Relaxed surfaces of OBiF2Tl (P4/nmm)

Miller indices refer to the conventional cell with roughly a = 4.0 Å, c = 11.4 Å. A slab's termination, or an adsorbate's site, needn't be the most stable one. Unless it was free, the lattice is the bulk crystal's, which may come from another functional.

A (001) slab (2 Bi, 4 F, 2 O and 2 Tl atoms), relaxed in r2SCAN+rVV10:
10
Lattice="4.0175 0 0 0 4.0175 0 0 0 23.1471" pbc="T T F"
Tl 0 2.009 7.257
F 0 0 8.731
F 2.009 2.009 8.731
Bi 2.009 0 10.351
O 0 0 11.574
O 2.009 2.009 11.574
Bi 0 2.009 12.796
F 0 0 14.416
F 2.009 2.009 14.416
Tl 2.009 0 15.89

A (001) slab (4 Bi, 8 F, 4 O and 4 Tl atoms), relaxed in r2SCAN+rVV10 with the first 12 atoms held:
20
Lattice="4.0175 0 0 0 4.0175 0 0 0 34.2798" pbc="T T F"
O 0 0 11.574
O 2.009 2.009 11.574
Bi 0 2.009 12.806
F 0 0 14.433
F 2.009 2.009 14.433
Tl 2.009 0 15.917
Tl 0 2.009 18.363
F 0 0 19.847
F 2.009 2.009 19.847
Bi 2.009 0 21.474
O 0 0 22.706
O 2.009 2.009 22.706
Tl 0 2.009 7.257
F 0 0 8.731
F 2.009 2.009 8.731
Bi 2.009 0 10.351
Bi 0 2.009 23.929
F 0 0 25.549
F 2.009 2.009 25.549
Tl 2.009 0 27.023
